Relaxed structures from a DFT study of the etch step (*Ge)2SiF2 + H(g) → (*Ge)SiHF2 + *Ge• (H• breaking the Si-Ge back bond, from the Si side; once the site has reacted with 1 F2) on Si0.5Ge0.5(100)-(2×1), with one F on each dimer atom

They can include metastable forms and reference structures, such as a clean host or a free molecule. Learned potentials proposed many of the starting structures, and made any amorphous part.

A slab (F10Ge28H17Si28), relaxed in r2SCAN+rVV10 with the first 32 atoms held:
83
Lattice="11.0667 0 0 0 11.0667 0 0 0 25" pbc="T T F"
H 3.598 0.842 6.015
H 9.121 0.841 6.005
H 4.704 1.916 6.021
H 10.257 1.954 6.036
H 0.807 3.582 6.037
H 6.372 3.599 6.016
H 1.93 4.685 6.029
H 7.483 4.721 6.046
H 9.133 6.326 6.044
H 3.584 6.371 6
H 4.724 7.489 6.036
H 10.237 7.505 6.044
H 0.831 9.102 6.049
H 6.342 9.119 6.042
H 1.928 10.234 6.016
H 7.467 10.225 6.018
Ge 2.767 0 6.959
Ge 8.3 0 6.959
Si 0 2.767 6.959
Ge 5.533 2.767 6.959
Ge 2.767 5.533 6.959
Si 8.3 5.533 6.959
Si 0 8.3 6.959
Si 5.533 8.3 6.959
Si 1.383 1.383 8.343
Ge 6.917 1.383 8.343
Si 4.15 4.15 8.343
Ge 9.683 4.15 8.343
Si 1.383 6.917 8.343
Si 6.917 6.917 8.343
Ge 4.15 9.683 8.343
Ge 9.683 9.683 8.343
Si 2.729 2.799 9.674
Si 0.051 5.51 9.707
Ge 5.561 5.516 9.745
Ge 2.739 8.283 9.737
Si 8.252 8.302 9.68
Si 5.54 11.054 9.719
Ge 0 0.041 9.757
Ge 8.324 2.76 9.787
Ge 4.119 1.39 11.01
Ge 9.677 6.927 10.983
Si 1.373 4.115 11.12
Si 6.984 4.176 11.142
Si 1.397 9.706 11.071
Ge 6.895 9.66 11.148
Si 9.705 1.407 11.186
Ge 4.131 6.902 11.183
Ge 5.537 2.78 12.421
Ge 11.059 8.312 12.399
Si 2.768 11.048 12.397
Si 0.027 2.745 12.545
Si 8.36 5.601 12.453
Ge 8.327 0.019 12.581
Ge 2.68 5.51 12.608
Si 5.491 8.291 12.581
Si 1.416 1.288 13.834
Si 6.889 6.84 13.818
Si 4.077 9.711 13.848
Ge 9.753 4.247 13.899
Si 9.792 9.705 13.859
Ge 6.811 1.354 13.956
Ge 4.165 4.108 13.961
Ge 1.148 6.86 13.965
Ge 3.267 2.145 15.107
Ge 7.731 3.328 15.063
Si 6.003 5.085 15.118
Ge 8.319 8.28 15.067
Ge 2.181 8.802 15.077
Si 0.493 10.604 15.111
Si 4.974 0.387 15.154
F 1.429 4.686 15.844
Si 10.943 4.353 15.995
F 7.27 9.33 15.986
F 10.944 2.792 16.292
F 9.174 7.338 16.259
F 5.705 5.525 16.62
F 0.103 10.986 16.606
F 5.266 0.055 16.678
F 8.187 3.086 16.736
F 2.697 8.478 16.711
F 2.848 2.446 16.771
H 10.366 5.13 17.094

A slab (F10Ge28H17Si28), relaxed in r2SCAN+rVV10 with the first 32 atoms held:
83
Lattice="11.0667 0 0 0 11.0667 0 0 0 25" pbc="T T F"
H 3.598 0.842 6.015
H 9.121 0.841 6.005
H 4.704 1.916 6.021
H 10.257 1.954 6.036
H 0.807 3.582 6.037
H 6.372 3.599 6.016
H 1.93 4.685 6.029
H 7.483 4.721 6.046
H 9.133 6.326 6.044
H 3.584 6.371 6
H 4.724 7.489 6.036
H 10.237 7.505 6.044
H 0.831 9.102 6.049
H 6.342 9.119 6.042
H 1.928 10.234 6.016
H 7.467 10.225 6.018
Ge 2.767 0 6.959
Ge 8.3 0 6.959
Si 0 2.767 6.959
Ge 5.533 2.767 6.959
Ge 2.767 5.533 6.959
Si 8.3 5.533 6.959
Si 0 8.3 6.959
Si 5.533 8.3 6.959
Si 1.383 1.383 8.343
Ge 6.917 1.383 8.343
Si 4.15 4.15 8.343
Ge 9.683 4.15 8.343
Si 1.383 6.917 8.343
Si 6.917 6.917 8.343
Ge 4.15 9.683 8.343
Ge 9.683 9.683 8.343
Si 2.729 2.8 9.672
Si 0.05 5.511 9.708
Ge 5.558 5.519 9.745
Ge 2.737 8.285 9.738
Si 8.255 8.301 9.683
Si 5.542 11.051 9.72
Ge 0.001 0.037 9.758
Ge 8.323 2.761 9.785
Ge 4.119 1.39 11.005
Ge 9.68 6.926 10.99
Si 1.373 4.117 11.118
Si 6.984 4.18 11.137
Si 1.393 9.7 11.079
Si 9.701 1.403 11.178
Ge 4.132 6.911 11.184
Ge 6.898 9.66 11.152
Ge 5.543 2.777 12.41
Ge 11.063 8.302 12.419
Si 2.77 11.047 12.394
Si 0.021 2.742 12.534
Si 8.364 5.595 12.455
Ge 8.329 0.022 12.584
Ge 2.676 5.52 12.608
Si 5.497 8.291 12.59
Si 1.416 1.291 13.823
Si 6.899 6.836 13.826
Si 4.082 9.719 13.85
Ge 4.176 4.115 13.939
Ge 9.745 4.231 13.9
Si 9.794 9.709 13.866
Ge 6.812 1.364 13.955
Ge 1.141 6.849 13.997
Ge 3.27 2.157 15.083
Ge 7.739 3.324 15.094
Si 6.006 5.083 15.124
Ge 8.255 8.353 15.072
Ge 2.184 8.812 15.084
Si 0.494 10.616 15.115
Si 4.974 0.397 15.162
H 1.523 4.579 15.659
F 7.092 9.501 15.719
Si 0.074 4.402 15.856
F 10.96 2.901 16.342
F 8.941 7.61 16.472
F 5.671 5.527 16.615
F 0.107 11.021 16.603
F 5.23 0.099 16.697
F 2.822 2.542 16.726
F 2.713 8.492 16.713
F 8.145 3.02 16.759
F 10.596 5.374 16.961

A slab (F10Ge28H17Si28), relaxed in r2SCAN+rVV10 with the first 32 atoms held:
83
Lattice="11.0667 0 0 0 11.0667 0 0 0 25" pbc="T T F"
H 3.598 0.842 6.015
H 9.121 0.841 6.005
H 4.704 1.916 6.021
H 10.257 1.954 6.036
H 0.807 3.582 6.037
H 6.372 3.599 6.016
H 1.93 4.685 6.029
H 7.483 4.721 6.046
H 9.133 6.326 6.044
H 3.584 6.371 6
H 4.724 7.489 6.036
H 10.237 7.505 6.044
H 0.831 9.102 6.049
H 6.342 9.119 6.042
H 1.928 10.234 6.016
H 7.467 10.225 6.018
Ge 2.767 0 6.959
Ge 8.3 0 6.959
Si 0 2.767 6.959
Ge 5.533 2.767 6.959
Ge 2.767 5.533 6.959
Si 8.3 5.533 6.959
Si 0 8.3 6.959
Si 5.533 8.3 6.959
Si 1.383 1.383 8.343
Ge 6.917 1.383 8.343
Si 4.15 4.15 8.343
Ge 9.683 4.15 8.343
Si 1.383 6.917 8.343
Si 6.917 6.917 8.343
Ge 4.15 9.683 8.343
Ge 9.683 9.683 8.343
Si 2.728 2.801 9.673
Si 0.051 5.512 9.708
Ge 5.561 5.518 9.746
Ge 2.74 8.281 9.737
Si 8.253 8.3 9.682
Si 5.542 11.051 9.719
Ge 0 0.041 9.756
Ge 8.32 2.763 9.785
Ge 4.122 1.392 11.004
Ge 9.679 6.926 10.99
Si 1.376 4.122 11.121
Si 6.984 4.18 11.145
Si 1.394 9.701 11.068
Si 9.7 1.406 11.177
Ge 4.131 6.902 11.187
Ge 6.894 9.655 11.151
Ge 5.532 2.783 12.418
Ge 11.063 8.308 12.407
Si 2.776 11.039 12.382
Si 0.024 2.744 12.529
Si 8.367 5.596 12.462
Ge 8.325 0.021 12.574
Ge 2.676 5.519 12.619
Si 5.496 8.282 12.591
Si 1.421 1.287 13.8
Si 6.9 6.83 13.837
Si 4.074 9.707 13.847
Ge 6.798 1.346 13.945
Ge 9.757 4.229 13.903
Si 9.791 9.71 13.854
Ge 4.165 4.111 13.965
Ge 1.131 6.85 13.987
Ge 3.26 2.139 15.089
Ge 7.732 3.306 15.059
Si 6.009 5.073 15.134
Ge 8.251 8.365 15.07
Ge 2.174 8.806 15.082
Si 0.492 10.62 15.093
Si 4.965 0.384 15.155
F 7.079 9.524 15.683
F 1.431 4.618 15.805
Si 10.95 4.292 15.997
H 10.887 2.908 16.493
F 8.924 7.673 16.501
F 0.092 0.017 16.566
F 5.701 5.508 16.634
F 5.224 0.092 16.692
F 2.777 2.404 16.745
F 8.24 3.013 16.711
F 2.703 8.504 16.714
F 10.353 5.321 17.019

A slab (F10Ge28H17Si28, net moment 1 μB), relaxed in r2SCAN+rVV10 with the first 32 atoms held:
83
Lattice="11.0667 0 0 0 11.0667 0 0 0 25" pbc="T T F"
H 3.598 0.842 6.015
H 9.121 0.841 6.006
H 4.704 1.916 6.021
H 10.257 1.954 6.036
H 0.807 3.582 6.037
H 6.372 3.599 6.017
H 1.93 4.685 6.029
H 7.483 4.721 6.046
H 9.133 6.326 6.044
H 3.584 6.371 6
H 4.724 7.488 6.036
H 10.237 7.505 6.044
H 0.831 9.102 6.049
H 6.342 9.119 6.042
H 1.928 10.234 6.017
H 7.467 10.225 6.018
Ge 2.767 0 6.959
Ge 8.3 0 6.959
Si 0 2.767 6.959
Ge 5.533 2.767 6.959
Ge 2.767 5.533 6.959
Si 8.3 5.533 6.959
Si 0 8.3 6.959
Si 5.533 8.3 6.959
Si 1.383 1.383 8.343
Ge 6.917 1.383 8.343
Si 4.15 4.15 8.343
Ge 9.683 4.15 8.343
Si 1.383 6.917 8.343
Si 6.917 6.917 8.343
Ge 4.15 9.683 8.343
Ge 9.683 9.683 8.343
Si 2.73 2.808 9.672
Si 0.053 5.516 9.705
Ge 5.537 5.528 9.719
Ge 2.735 8.285 9.743
Si 8.261 8.31 9.68
Si 5.545 11.055 9.715
Ge 0.013 0.013 9.778
Ge 8.327 2.752 9.781
Ge 4.117 1.391 10.999
Ge 9.652 6.9 10.984
Si 1.388 4.139 11.123
Si 6.929 4.159 11.077
Si 1.38 9.649 11.134
Ge 6.918 9.679 11.149
Si 9.725 1.411 11.187
Ge 4.148 6.92 11.183
Ge 5.54 2.776 12.41
Si 8.29 5.551 12.37
Si 2.77 11.058 12.383
Si 0.042 2.773 12.529
Ge 10.999 8.253 12.477
Ge 8.344 0.041 12.591
Ge 2.74 5.512 12.606
Si 5.52 8.315 12.572
Si 1.438 1.328 13.81
Ge 9.695 4.256 13.8
Si 6.905 6.836 13.787
Si 4.161 9.8 13.824
Si 9.786 9.725 13.908
Ge 6.881 1.445 13.967
Ge 4.223 4.123 13.971
Ge 1.285 6.895 14.009
Ge 2.296 8.906 15.008
Si 5.046 0.462 15.137
Ge 3.283 2.179 15.1
Ge 7.835 3.392 15.125
Si 6.057 5.107 15.143
Ge 8.386 8.194 15.073
Si 0.538 10.641 15.085
F 9.405 7.109 16.008
F 0.29 4.467 16.178
Si 1.067 5.853 16.168
F 7.445 9.04 16.26
F 2.601 5.469 16.356
F 5.345 0.058 16.645
F 5.726 5.576 16.627
F 0.188 11.027 16.59
F 2.785 2.5 16.738
F 2.7 8.491 16.665
F 8.262 2.97 16.759
H 0.608 6.693 17.275

A slab (F10Ge28H17Si28), relaxed in r2SCAN+rVV10 with the first 32 atoms held:
83
Lattice="11.0667 0 0 0 11.0667 0 0 0 25" pbc="T T F"
H 3.598 0.842 6.015
H 9.121 0.841 6.005
H 4.704 1.916 6.021
H 10.257 1.954 6.036
H 0.807 3.582 6.037
H 6.372 3.599 6.016
H 1.93 4.685 6.029
H 7.483 4.721 6.046
H 9.133 6.326 6.044
H 3.584 6.371 6
H 4.724 7.489 6.036
H 10.237 7.505 6.044
H 0.831 9.102 6.049
H 6.342 9.119 6.042
H 1.928 10.234 6.016
H 7.467 10.225 6.018
Ge 2.767 0 6.959
Ge 8.3 0 6.959
Si 0 2.767 6.959
Ge 5.533 2.767 6.959
Ge 2.767 5.533 6.959
Si 8.3 5.533 6.959
Si 0 8.3 6.959
Si 5.533 8.3 6.959
Si 1.383 1.383 8.343
Ge 6.917 1.383 8.343
Si 4.15 4.15 8.343
Ge 9.683 4.15 8.343
Si 1.383 6.917 8.343
Si 6.917 6.917 8.343
Ge 4.15 9.683 8.343
Ge 9.683 9.683 8.343
Si 2.728 2.8 9.673
Si 0.051 5.51 9.707
Ge 5.561 5.517 9.746
Ge 2.739 8.284 9.737
Si 8.253 8.302 9.68
Si 5.54 11.054 9.718
Ge 0 0.041 9.757
Ge 8.324 2.76 9.787
Ge 4.119 1.392 11.008
Ge 9.678 6.927 10.984
Si 1.372 4.116 11.121
Si 6.984 4.176 11.142
Si 1.397 9.706 11.072
Ge 6.896 9.661 11.147
Si 9.705 1.406 11.186
Ge 4.129 6.902 11.184
Ge 5.536 2.78 12.419
Ge 11.062 8.309 12.401
Si 2.768 11.05 12.395
Si 0.026 2.744 12.545
Si 8.361 5.6 12.453
Ge 8.327 0.018 12.58
Ge 2.675 5.514 12.611
Si 5.492 8.291 12.58
Si 1.415 1.288 13.833
Si 6.889 6.839 13.817
Si 4.075 9.71 13.845
Ge 9.749 4.242 13.9
Si 9.793 9.704 13.858
Ge 6.808 1.352 13.955
Ge 4.162 4.108 13.958
Ge 1.135 6.851 13.975
Ge 3.266 2.145 15.104
Ge 7.727 3.326 15.063
Si 6.001 5.084 15.117
Ge 8.315 8.284 15.066
Ge 2.181 8.796 15.072
Si 0.495 10.602 15.11
Si 4.971 0.385 15.153
F 1.433 4.669 15.835
Si 10.944 4.354 15.991
F 7.258 9.342 15.969
F 10.931 2.796 16.301
F 9.158 7.351 16.272
F 5.703 5.524 16.618
F 0.105 10.987 16.604
F 5.263 0.056 16.676
F 8.178 3.085 16.737
F 2.703 8.474 16.705
F 2.849 2.442 16.77
H 10.376 5.147 17.083

A slab (F10Ge28H17Si28), relaxed in r2SCAN+rVV10 with the first 32 atoms held:
83
Lattice="11.0667 0 0 0 11.0667 0 0 0 25" pbc="T T F"
H 3.598 0.842 6.015
H 9.121 0.841 6.005
H 4.704 1.916 6.021
H 10.257 1.954 6.036
H 0.807 3.582 6.037
H 6.372 3.599 6.016
H 1.93 4.685 6.029
H 7.483 4.721 6.046
H 9.133 6.326 6.044
H 3.584 6.371 6
H 4.724 7.489 6.036
H 10.237 7.505 6.044
H 0.831 9.102 6.049
H 6.342 9.119 6.042
H 1.928 10.234 6.016
H 7.467 10.225 6.018
Ge 2.767 0 6.959
Ge 8.3 0 6.959
Si 0 2.767 6.959
Ge 5.533 2.767 6.959
Ge 2.767 5.533 6.959
Si 8.3 5.533 6.959
Si 0 8.3 6.959
Si 5.533 8.3 6.959
Si 1.383 1.383 8.343
Ge 6.917 1.383 8.343
Si 4.15 4.15 8.343
Ge 9.683 4.15 8.343
Si 1.383 6.917 8.343
Si 6.917 6.917 8.343
Ge 4.15 9.683 8.343
Ge 9.683 9.683 8.343
Si 2.733 2.802 9.672
Si 0.055 5.513 9.707
Ge 5.538 5.529 9.719
Ge 2.734 8.287 9.743
Si 8.258 8.31 9.679
Si 5.544 11.056 9.718
Ge 0.012 0.02 9.784
Ge 8.327 2.754 9.781
Ge 4.116 1.385 11.009
Ge 9.64 6.889 10.978
Si 1.386 4.126 11.119
Si 6.93 4.16 11.078
Si 1.382 9.653 11.138
Ge 6.913 9.678 11.149
Si 9.728 1.428 11.193
Ge 4.151 6.925 11.179
Ge 5.544 2.776 12.412
Si 8.297 5.536 12.383
Si 2.769 11.055 12.404
Ge 10.982 8.254 12.466
Ge 8.346 0.047 12.582
Si 0.028 2.801 12.56
Ge 2.748 5.5 12.59
Si 5.518 8.312 12.582
Si 1.436 1.342 13.822
Si 6.909 6.831 13.784
Si 4.156 9.782 13.848
Ge 9.756 4.349 13.863
Si 9.779 9.73 13.901
Ge 6.89 1.447 13.964
Ge 4.229 4.123 13.974
Ge 1.254 6.854 13.978
Ge 2.255 8.896 15.024
Ge 3.295 2.176 15.108
Ge 7.862 3.418 15.118
Si 6.062 5.111 15.149
Ge 8.318 8.264 15.069
Si 0.52 10.653 15.085
Si 5.048 0.461 15.154
F 0.772 4.128 15.891
F 7.237 9.248 16.02
Si 1.145 5.666 16.072
F 9.219 7.327 16.232
F 2.701 5.636 16.391
F 5.731 5.584 16.632
F 0.16 11.031 16.59
F 5.323 0.106 16.676
F 2.587 8.494 16.695
F 2.877 2.485 16.771
F 8.251 2.965 16.755
H 0.375 6.252 17.173
